Relaxed structures: Fm-3m Al(100) on P42/mnm IrO2(110)

5 cells of Al(100) on 2 of IrO2(110), with [031] along [001]; the film is strained by +0.5% and +0.4% in the plane and −0.4% along its normal. The learned potential PET-MAD placed the film on the substrate, for up to three pairs of terminations. DFT then relaxed up to 6 Å on each side of the interface, with the rest of the substrate held and the rest of the film rigid, and the same atoms of each slab alone.

The strained slab of Fm-3m Al(100) alone (Al30), relaxed in r2SCAN+rVV10:
30
Lattice="6.3177 0 0 0 6.3217 0 0 0 24" pbc="T T F"
Al 4.005 1.122 7.079
Al 0.214 2.386 7.079
Al 2.741 3.651 7.079
Al 5.268 4.915 7.079
Al 1.478 6.179 7.079
Al 5.9 0.49 9.079
Al 2.109 1.754 9.079
Al 4.636 3.019 9.079
Al 0.846 4.283 9.079
Al 3.373 5.547 9.079
Al 4.005 1.122 11.048
Al 0.214 2.387 11.048
Al 2.741 3.651 11.048
Al 5.268 4.915 11.048
Al 1.478 6.18 11.048
Al 5.9 0.49 13.007
Al 2.11 1.755 13.007
Al 4.637 3.019 13.007
Al 0.846 4.283 13.007
Al 3.373 5.548 13.007
Al 4.002 1.121 15.012
Al 0.212 2.385 15.012
Al 2.739 3.65 15.012
Al 5.266 4.914 15.012
Al 1.475 6.178 15.012
Al 5.898 0.488 17.034
Al 2.107 1.752 17.034
Al 4.634 3.017 17.034
Al 0.844 4.281 17.034
Al 3.371 5.545 17.034
